Relaxed structures from a DFT study of the gas-phase reaction MoO2Br2 + Si(NH2)(OSiH3)3 → MoO2(NH2)Br + SiBr(OSiH3)3; second reactant: a molecular model of an amino group on oxide, surface modeled: silicon oxynitride

They can include metastable forms and fragments. Learned potentials proposed many of the starting structures.

A free molecule (1 Br, 2 H, 1 Mo, 1 N and 2 O atoms, singlet), relaxed in ωB97X-D3(BJ):
7
pbc="F F F"
Mo 0.705 0.094 -0.038
Br 1.161 1.804 1.601
N -1.167 -0.294 -0.076
H -1.81 0.121 -0.737
H -1.589 -1.061 0.43
O 1.17 0.633 -1.546
O 1.531 -1.297 0.367

The reactants' complex (2 Br, 11 H, 1 Mo, 1 N, 5 O and 4 Si atoms, singlet), relaxed in ωB97X-D3(BJ):
24
pbc="F F F"
Mo 2.197 1.362 0.018
Br 0.581 2.928 -1.08
Br 2.738 -0.558 1.529
O 2.909 0.766 -1.369
O 3.24 2.482 0.651
N 0.384 1.365 1.522
H -0.037 2.288 1.549
H 0.706 1.09 2.444
Si -0.579 0.149 0.694
O -1.978 0.766 0.219
Si -2.706 1.356 -1.145
H -1.938 0.929 -2.338
H -2.785 2.831 -1.067
H -4.07 0.778 -1.193
O 0.397 -0.188 -0.572
Si 0.526 -1.106 -1.96
H 0.623 -0.196 -3.117
H -0.716 -1.917 -2.036
H 1.709 -1.98 -1.833
O -0.796 -1.131 1.632
Si -0.212 -2.668 1.823
H 0.536 -3.065 0.606
H 0.654 -2.724 3.02
H -1.384 -3.558 2.003
